Relaxed structures: F-43m SiGe(110) on F-43m CuCl(110)

1 cell of SiGe(110) on 1 of CuCl(110), with [1-10] along [1-10]; the film is strained by −3.6% and −3.6% in the plane and +2.6% along its normal. The learned potential PET-MAD placed the film on the substrate, for up to three pairs of terminations. DFT then relaxed up to 6 Å on each side of the interface, with the rest of the substrate held and the rest of the film rigid, and the same atoms of each slab alone.

The interface (12 Cl, 12 Cu, 12 Ge, 2 H and 12 Si atoms), relaxed in r2SCAN+rVV10:
50
Lattice="3.7683 0 0 0 5.3291 0 0 0 60.48" pbc="T T F"
Cl 0.012 3.621 7.138
Cu 1.899 2.866 8.203
Cu 0.015 4.483 9.175
Cl 1.891 0.84 9.278
Cu 1.88 2.542 10.745
Cl 3.767 3.783 11.31
Cu 0 0 12.999
Cl 1.884 1.332 12.999
Cu 1.884 2.665 14.883
Cl 0 3.997 14.883
Cu 0 0 16.767
Cl 1.884 1.332 16.767
Cu 1.884 2.665 18.651
Cl 0 3.997 18.651
Cu 0 0 20.535
Cl 1.884 1.332 20.535
Cu 1.884 2.665 22.419
Cl 0 3.997 22.419
Cu 0.002 0.45 23.809
Cl 1.885 1.498 24.42
Cl 3.764 4.087 25.889
Cu 1.877 3.157 26.885
Cu 0.007 4.668 28.031
Cl 1.921 1.197 28.149
Ge 0.045 3.543 30
Si 1.929 2.179 30.217
Ge 1.926 0.711 32.086
Si 0.042 4.657 32.097
Si 1.927 2.01 34.089
Ge 0.043 3.392 34.1
Ge 1.927 0.727 36.093
Si 0.044 4.672 36.094
Si 1.928 2.008 38.1
Ge 0.043 3.391 38.099
Ge 1.927 0.727 40.105
Si 0.044 4.672 40.106
Si 1.928 2.008 42.112
Ge 0.043 3.391 42.111
Ge 1.927 0.727 44.116
Si 0.044 4.672 44.117
Si 1.928 2.008 46.123
Ge 0.043 3.391 46.122
Ge 1.929 0.725 48.12
Si 0.044 4.67 48.124
Si 1.93 1.997 50.128
Ge 0.046 3.391 50.121
Ge 1.929 0.707 52.115
Si 0.045 4.66 52.124
H 1.931 1.666 53.316
H 0.045 3.717 53.28

The slab of F-43m CuCl(110) alone (12 Cl and 12 Cu atoms), relaxed in r2SCAN+rVV10:
24
Lattice="3.7683 0 0 0 5.3291 0 0 0 34.56" pbc="T T F"
Cl 0.012 3.621 6.708
Cu 1.899 2.866 7.774
Cu 0.015 4.483 8.745
Cl 1.891 0.84 8.848
Cu 1.88 2.542 10.315
Cl 3.767 3.783 10.881
Cu 0 0 12.569
Cl 1.884 1.332 12.569
Cu 1.884 2.665 14.453
Cl 0 3.997 14.453
Cu 0 0 16.337
Cl 1.884 1.332 16.337
Cu 1.884 2.665 18.221
Cl 0 3.997 18.221
Cu 0 0 20.106
Cl 1.884 1.332 20.106
Cu 1.884 2.665 21.99
Cl 0 3.997 21.99
Cl 1.878 1.117 23.681
Cu 3.761 5.206 24.242
Cl 0.006 3.501 25.707
Cu 1.891 1.812 25.815
Cu 0.011 0.191 26.787
Cl 1.895 0.947 27.852

The strained slab of F-43m SiGe(110) alone (12 Ge, 2 H and 12 Si atoms), relaxed in r2SCAN+rVV10:
26
Lattice="3.7683 0 0 0 5.3291 0 0 0 38.4" pbc="T T F"
Ge 0.035 3.708 7.395
Si 1.919 2.512 8.219
Si 0.038 4.653 9.685
Ge 1.922 0.749 9.791
Si 1.921 2.028 11.808
Ge 0.037 3.424 11.753
Ge 1.921 0.735 13.789
Si 0.038 4.68 13.79
Si 1.922 2.016 15.796
Ge 0.037 3.4 15.795
Ge 1.921 0.735 17.8
Si 0.038 4.68 17.802
Si 1.922 2.016 19.807
Ge 0.037 3.4 19.806
Ge 1.921 0.735 21.812
Si 0.038 4.68 21.813
Si 1.922 2.016 23.819
Ge 0.037 3.4 23.818
Ge 1.923 0.734 25.816
Si 0.038 4.678 25.82
Si 1.924 2.005 27.823
Ge 0.04 3.399 27.817
Ge 1.923 0.715 29.811
Si 0.039 4.669 29.82
H 1.925 1.674 31.011
H 0.039 3.726 30.976
